Relaxed structures: Fd-3m LiZn(110) on I41/amd TiO2(101)

3 cells of LiZn(110) on 4 of TiO2(101), with [1-1-2] along [010]; the film is strained by +1.7% and −2.7% in the plane and −0.1% along its normal. The learned potential PET-MAD placed the film on the substrate, for up to three pairs of terminations. DFT then relaxed up to 6 Å on each side of the interface, with the rest of the substrate held and the rest of the film rigid, and the same atoms of each slab alone.

The interface (36 Li, 96 O, 48 Ti and 36 Zn atoms), relaxed in r2SCAN+rVV10:
216
Lattice="-7.5706 0 0 0 -10.2416 0 0 0 46.08" pbc="T T F"
O -3.79 -9.292 6.89
O -0.004 -9.292 6.89
O -5.682 -4.171 6.89
O -1.897 -4.171 6.89
O -5.68 -7.179 7.523
O -1.895 -7.179 7.523
O -3.788 -2.058 7.523
O -0.002 -2.058 7.523
Ti -3.789 -7.681 7.744
Ti -0.004 -7.681 7.744
Ti -5.682 -2.56 7.744
Ti -1.896 -2.56 7.744
O -3.788 -5.726 8.294
O -0.003 -5.726 8.294
Ti -5.687 -5.349 8.312
Ti -1.901 -5.349 8.312
O -5.681 -0.605 8.294
O -1.896 -0.605 8.294
Ti -3.794 -0.228 8.312
Ti -0.009 -0.228 8.312
O -3.787 -8.616 9.253
O -0.002 -8.616 9.253
O -5.68 -3.495 9.253
O -1.895 -3.495 9.253
O -5.679 -5.74 10.351
O -1.894 -5.74 10.351
O -3.787 -0.619 10.351
O -0.001 -0.619 10.351
Ti -7.567 -9.104 11.148
Ti -3.781 -9.104 11.148
Ti -5.674 -3.983 11.148
Ti -1.889 -3.983 11.148
O -5.678 -8.701 11.274
O -1.893 -8.701 11.274
O -3.785 -3.581 11.274
O 0 -3.581 11.274
O -3.785 -7.223 11.83
O 0 -7.223 11.83
O -5.678 -2.102 11.83
O -1.893 -2.102 11.83
Ti -5.678 -6.856 11.976
Ti -1.893 -6.856 11.976
Ti -3.785 -1.735 11.976
Ti 0 -1.735 11.976
O -3.785 -10.133 12.709
O 0 -10.133 12.709
O -5.678 -5.012 12.709
O -1.893 -5.012 12.709
O -5.678 -7.189 13.88
O -1.893 -7.189 13.88
O -3.785 -2.068 13.88
O 0 -2.068 13.88
Ti -5.678 -5.345 14.614
Ti -1.893 -5.345 14.614
Ti -3.785 -0.224 14.614
Ti 0 -0.224 14.614
O -5.678 -10.099 14.759
O -1.893 -10.099 14.759
O -3.785 -4.978 14.759
O 0 -4.978 14.759
O -3.785 -8.622 15.347
O 0 -8.622 15.347
O -5.678 -3.501 15.347
O -1.893 -3.501 15.347
Ti -5.678 -8.255 15.493
Ti -1.893 -8.255 15.493
Ti -3.785 -3.134 15.493
Ti 0 -3.134 15.493
O -5.678 -6.411 16.226
O -1.893 -6.411 16.226
O -3.785 -1.291 16.226
O 0 -1.291 16.226
O -5.678 -8.588 17.398
O -1.893 -8.588 17.398
O -3.785 -3.467 17.398
O 0 -3.467 17.398
Ti -5.678 -6.744 18.131
Ti -1.893 -6.744 18.131
Ti -3.785 -1.623 18.131
Ti 0 -1.623 18.131
O -3.785 -6.377 18.277
O 0 -6.377 18.277
O -5.678 -1.256 18.277
O -1.893 -1.256 18.277
O -3.785 -10.021 18.864
O 0 -10.021 18.864
O -5.678 -4.9 18.864
O -1.893 -4.9 18.864
Ti -5.678 -9.654 19.01
Ti -1.893 -9.654 19.01
Ti -3.785 -4.533 19.01
Ti 0 -4.533 19.01
O -5.678 -7.81 19.744
O -1.893 -7.81 19.744
O -3.785 -2.69 19.744
O 0 -2.69 19.744
O -5.678 -9.987 20.915
O -1.893 -9.987 20.915
O -3.785 -4.866 20.915
O 0 -4.866 20.915
Ti -5.678 -8.143 21.648
Ti -1.893 -8.143 21.648
Ti -3.785 -3.022 21.648
Ti 0 -3.022 21.648
O -7.569 -7.779 21.804
O -3.784 -7.788 21.825
O -5.681 -2.677 21.817
O -1.892 -2.68 21.811
O -3.785 -1.171 22.324
O -5.676 -6.303 22.415
O -1.891 -6.299 22.389
Ti -7.568 -5.96 22.441
O 0 -1.194 22.402
Ti -1.897 -0.83 22.444
Ti -3.78 -5.93 22.505
Ti -5.675 -0.821 22.47
O -5.699 -9.225 23.297
O -1.863 -9.235 23.29
O -3.799 -4.112 23.329
O -0.007 -4.091 23.302
O -0.025 -6.324 24.42
O -1.986 -1.262 24.368
O -5.576 -1.24 24.392
O -3.738 -6.389 24.497
Ti -1.909 -9.672 25.128
Ti -0.028 -4.434 25.087
Ti -5.64 -9.657 25.153
Ti -3.76 -4.631 25.182
O -3.771 -9.293 25.421
O -7.561 -9.423 25.46
O -5.695 -4.262 25.511
O -1.898 -4.277 25.491
Ti -7.57 -7.418 25.857
Ti -5.635 -2.353 25.897
Ti -1.919 -2.325 25.876
O -0.003 -2.592 25.953
Ti -3.776 -7.445 26.119
O -5.693 -7.884 26.181
O -1.837 -7.929 26.219
O -3.763 -2.737 26.319
Li 0 -0.72 26.847
O -5.635 -0.576 26.8
O -1.903 -0.579 26.787
O -3.952 -5.605 26.937
O -7.396 -6.017 27.06
Li -5.783 -5.008 27.317
Li -3.728 -0.852 27.435
Li -1.547 -9.181 27.905
Li -3.544 -3.783 28.012
Li -6.141 -7.335 28.217
Zn -5.997 -10.058 28.7
Zn -3.404 -6.373 28.691
Zn -0.899 -5.545 28.669
Zn -1.002 -2.917 28.743
Zn -6.027 -2.52 28.788
Zn -3.815 -8.777 28.921
Zn -7.508 -8.895 30.304
Li -7.399 -1.203 30.55
Zn -2.262 -9.865 30.61
Li -2.157 -7.303 30.581
Zn -4.879 -5.54 30.571
Li -2.343 -4.698 30.572
Li -7.208 -3.936 30.698
Zn -4.633 -3.076 30.729
Zn -2.313 -2.098 30.72
Li -4.665 -0.53 30.654
Zn -7.251 -6.458 30.767
Li -5.074 -8.061 30.853
Zn -6.105 -9.838 32.737
Zn -3.542 -8.996 32.736
Zn -6.082 -2.146 32.726
Li -0.964 -8.167 32.755
Zn -3.537 -6.443 32.754
Zn -1.035 -5.583 32.758
Li -6.03 -4.74 32.83
Zn -1.002 -3.047 32.763
Li -1.039 -0.476 32.785
Li -3.491 -3.905 32.881
Li -3.551 -1.321 32.876
Li -6.073 -7.261 32.957
Zn -2.319 -9.853 34.927
Zn -7.318 -9.026 34.928
Li -4.79 -8.181 34.9
Li -2.321 -7.283 34.903
Zn -7.366 -6.439 34.927
Zn -4.794 -5.612 34.928
Li -2.266 -4.768 34.9
Li -7.368 -3.87 34.903
Zn -4.842 -3.025 34.927
Zn -2.271 -2.198 34.928
Li -7.313 -1.354 34.9
Li -4.844 -0.456 34.903
Li -1.096 -8.135 36.926
Li -6.016 -7.336 36.921
Li -6.143 -4.721 36.926
Li -3.493 -3.922 36.921
Li -3.619 -1.307 36.926
Li -0.969 -0.509 36.921
Zn -6.054 -9.882 37.089
Zn -3.589 -9.003 37.089
Zn -3.53 -6.468 37.089
Zn -1.066 -5.589 37.089
Zn -1.007 -3.054 37.089
Zn -6.113 -2.175 37.089
Zn -2.196 -9.924 38.993
Zn -7.444 -8.959 39
Zn -7.243 -6.51 38.993
Zn -4.921 -5.545 39
Zn -4.719 -3.096 38.993
Zn -2.397 -2.131 39
Li -4.919 -8.107 39.263
Li -2.199 -7.359 39.263
Li -2.395 -4.693 39.263
Li -7.246 -3.945 39.263
Li -7.442 -1.279 39.263
Li -4.723 -0.531 39.263

The strained slab of Fd-3m LiZn(110) alone (36 Li and 36 Zn atoms), relaxed in r2SCAN+rVV10:
72
Lattice="-7.5706 0 0 0 -10.2416 0 0 0 24" pbc="T T F"
Li -1.124 -8.089 6.547
Li -5.951 -7.353 6.547
Li -6.171 -4.675 6.547
Li -3.428 -3.939 6.547
Li -3.648 -1.261 6.547
Li -0.904 -0.525 6.547
Zn -3.638 -8.943 6.849
Zn -1.115 -5.529 6.849
Zn -6.162 -2.115 6.849
Zn -5.96 -9.914 6.851
Zn -3.436 -6.5 6.851
Zn -0.913 -3.086 6.851
Zn -2.228 -9.883 8.739
Zn -7.371 -8.973 8.74
Zn -7.275 -6.47 8.739
Zn -4.848 -5.559 8.74
Zn -4.752 -3.056 8.739
Zn -2.324 -2.145 8.74
Li -4.875 -8.111 8.913
Li -2.198 -7.332 8.915
Li -2.352 -4.698 8.913
Li -7.245 -3.918 8.915
Li -7.399 -1.284 8.913
Li -4.721 -0.505 8.915
Zn -6.083 -9.852 10.913
Zn -3.513 -9.002 10.912
Zn -3.559 -6.438 10.913
Zn -0.99 -5.588 10.912
Zn -1.036 -3.024 10.913
Zn -6.037 -2.174 10.912
Li -0.981 -8.165 10.976
Li -6.09 -7.274 10.974
Li -6.028 -4.752 10.976
Li -3.567 -3.86 10.974
Li -3.505 -1.338 10.976
Li -1.043 -0.446 10.974
Li -4.769 -8.168 13.035
Li -2.299 -7.27 13.038
Li -2.245 -4.754 13.035
Li -7.347 -3.856 13.038
Li -7.292 -1.34 13.035
Li -4.823 -0.442 13.038
Zn -2.298 -9.839 13.062
Zn -7.297 -9.012 13.063
Zn -7.345 -6.426 13.062
Zn -4.773 -5.598 13.063
Zn -4.821 -3.012 13.062
Zn -2.25 -2.184 13.063
Li -1.075 -8.121 15.061
Li -5.995 -7.323 15.056
Li -6.122 -4.707 15.061
Li -3.472 -3.909 15.056
Li -3.598 -1.294 15.061
Li -0.948 -0.495 15.056
Zn -6.033 -9.868 15.224
Zn -3.568 -8.989 15.224
Zn -3.509 -6.454 15.224
Zn -1.045 -5.575 15.224
Zn -0.986 -3.041 15.224
Zn -6.092 -2.161 15.224
Zn -2.175 -9.91 17.128
Zn -7.423 -8.945 17.135
Zn -7.222 -6.496 17.128
Zn -4.899 -5.531 17.135
Zn -4.698 -3.082 17.128
Zn -2.376 -2.117 17.135
Li -4.898 -8.094 17.398
Li -2.178 -7.345 17.398
Li -2.374 -4.68 17.398
Li -7.225 -3.931 17.398
Li -7.421 -1.266 17.398
Li -4.702 -0.517 17.398
